Relaxed crystal structures

Cs3MnF7 (P4/mbm), relaxed in r2SCAN:
{"group": "P4/mbm", "cell": {"a": 8.33, "c": 6.241}, "sites": [["Cs", "2a", 0, 0, 0], ["Cs", "4h", 0.1911, 0.6911, 0.5], ["Mn", "2d", 0, 0.5, 0], ["F", "2b", 0, 0, 0.5], ["F", "4g", 0.1536, 0.6536, 0], ["F", "8k", 0.3918, 0.8918, 0.2066]]}

Cs3LaF6 (P21/c), relaxed in r2SCAN:
{"group": "P2_1/n", "cell": {"a": 7.034, "b": 7.283, "c": 9.941, "beta": 90.75}, "sites": [["La", "2a", 0, 0, 0], ["Cs", "2d", 0, 0, 0.5], ["Cs", "4e", 0.5177, 0.9529, 0.2462], ["F", "4e", 0.1128, 0.0592, 0.2175], ["F", "4e", 0.7348, 0.1782, 0.0482], ["F", "4e", 0.1721, 0.2553, 0.9267]]}

CsLiF2 (Pnma), relaxed in r2SCAN:
{"group": "Pnma", "cell": {"a": 6.513, "b": 6.072, "c": 7.233}, "sites": [["Cs", "4c", 0.139, 0.25, 0.3774], ["Li", "4c", 0.0558, 0.25, 0.8667], ["F", "4a", 0, 0, 0], ["F", "4c", 0.3412, 0.25, 0.8137]]}

Cs2ZnF4 (Cmcm), relaxed in r2SCAN:
{"group": "Cmcm", "cell": {"a": 6.654, "b": 11.201, "c": 8.979}, "sites": [["Cs", "4a", 0, 0, 0], ["Cs", "4c", 0, 0.6929, 0.25], ["Zn", "4c", 0, 0.3508, 0.25], ["F", "8f", 0, 0.2549, 0.077], ["F", "8g", 0.2278, 0.454, 0.25]]}

CsF2 (I4/mmm), relaxed in r2SCAN:
{"group": "I4/mmm", "cell": {"a": 4.181, "c": 7.91}, "sites": [["Cs", "2a", 0, 0, 0], ["F", "4e", 0, 0, 0.3762]]}

CsRb4F5 (C2/m), relaxed in r2SCAN:
{"group": "C2/m", "cell": {"a": 20.751, "b": 5.644, "c": 9.15, "beta": 107.02}, "sites": [["Cs", "4i", 0.1368, 0, 0.1718], ["Rb", "4i", 0.948, 0, 0.2945], ["Rb", "4i", 0.0879, 0.5, 0.4322], ["Rb", "4i", 0.181, 0.5, 0.9046], ["Rb", "4i", 0.2233, 0, 0.626], ["F", "4i", 0.1475, 0.5, 0.187], ["F", "4i", 0.9481, 0.5, 0.2971], ["F", "4i", 0.0853, 0, 0.4398], ["F", "4i", 0.1825, 0, 0.8959], ["F", "4i", 0.2245, 0.5, 0.6309]]}

CsTl4F5 (C2/m), relaxed in r2SCAN:
{"group": "C2/m", "cell": {"a": 21.152, "b": 5.308, "c": 9.867, "beta": 112.79}, "sites": [["Cs", "4i", 0.1288, 0, 0.1876], ["Tl", "4i", 0.9521, 0, 0.2753], ["Tl", "4i", 0.0912, 0.5, 0.4671], ["Tl", "4i", 0.185, 0.5, 0.9027], ["Tl", "4i", 0.2225, 0, 0.6303], ["F", "4i", 0.1648, 0.5, 0.1704], ["F", "4i", 0.9417, 0.5, 0.3274], ["F", "4i", 0.072, 0, 0.5089], ["F", "4i", 0.1792, 0, 0.8307], ["F", "4i", 0.2191, 0.5, 0.6821]]}

CsTl4F5 (P4/n), relaxed in r2SCAN:
{"group": "P4/n", "origin": 2, "cell": {"a": 10.341, "c": 4.235}, "sites": [["Cs", "2c", 0.25, 0.25, 0.3545], ["Tl", "8g", 0.636, 0.4351, 0.2865], ["F", "2a", 0.25, 0.75, 0], ["F", "8g", 0.4598, 0.3494, 0.9454]]}

CsTl4F5 (C2/m), relaxed in r2SCAN:
{"group": "C2/m", "cell": {"a": 21.34, "b": 6.354, "c": 7.78, "beta": 110.65}, "sites": [["Cs", "4i", 0.7039, 0, 0.4658], ["Tl", "4i", 0.8081, 0.5, 1.0262], ["Tl", "4i", 0.8871, 0, 0.3334], ["Tl", "4i", 0.003, 0.5, 0.7406], ["Tl", "4i", 0.0966, 0, 0.137], ["F", "4g", 0, 0.2511, 0], ["F", "8j", 0.9087, 0.2343, 0.6067], ["F", "8j", 0.7757, 0.2303, 0.2189]]}

CsTl3F4 (Cmm2), relaxed in r2SCAN:
{"group": "Cmm2", "cell": {"a": 8.06, "b": 10.38, "c": 4.553}, "sites": [["Cs", "2a", 0, 0, 0], ["Tl", "2b", 0, 0.5, 0.0983], ["Tl", "4c", 0.25, 0.25, 0.5932], ["F", "4d", 0.2581, 0, 0.4477], ["F", "4e", 0, 0.2541, 0.2703]]}

CsTl4F5 (P-1), relaxed in r2SCAN:
{"group": "P-1", "cell": {"a": 5.777, "b": 9.122, "c": 10.424, "alpha": 108.99, "beta": 105.24, "gamma": 90.31}, "sites": [["Cs", "2i", 0.1393, 0.1801, 0.2683], ["Tl", "2i", 0.0391, 0.725, 0.0996], ["Tl", "2i", 0.242, 0.6281, 0.4506], ["Tl", "2i", 0.3025, 0.0967, 0.6315], ["Tl", "2i", 0.4224, 0.56, 0.8255], ["F", "2i", 0.0089, 0.5082, 0.8449], ["F", "2i", 0.1811, 0.3922, 0.5528], ["F", "2i", 0.2673, 0.908, 0.3628], ["F", "2i", 0.3319, 0.8461, 0.6843], ["F", "2i", 0.4541, 0.6691, 0.1102]]}

Cs3MnF7 (P4/mbm), relaxed in r2SCAN+U:
{"group": "P4/mbm", "cell": {"a": 8.332, "c": 6.243}, "sites": [["Cs", "2a", 0, 0, 0], ["Cs", "4h", 0.1912, 0.6912, 0.5], ["Mn", "2d", 0, 0.5, 0], ["F", "2b", 0, 0, 0.5], ["F", "4g", 0.1538, 0.6538, 0], ["F", "8k", 0.3918, 0.8918, 0.2068]]}

CsTl4F5 (P-1), relaxed in r2SCAN:
{"group": "P-1", "cell": {"a": 5.544, "b": 8.758, "c": 10.815, "alpha": 98.62, "beta": 105.92, "gamma": 89.37}, "sites": [["Tl", "2i", 0.1001, 0.1842, 0.2582], ["Cs", "2i", 0.0326, 0.7418, 0.1015], ["Tl", "2i", 0.2518, 0.6381, 0.4643], ["Tl", "2i", 0.3206, 0.0811, 0.6274], ["Tl", "2i", 0.3992, 0.5402, 0.8153], ["F", "2i", -0.1505, 0.5697, 0.838], ["F", "2i", 0.1481, 0.3084, 0.474], ["F", "2i", 0.2178, 0.9283, 0.4098], ["F", "2i", 0.4385, 0.8007, 0.6761], ["F", "2i", 0.495, 0.6736, 0.0348]]}
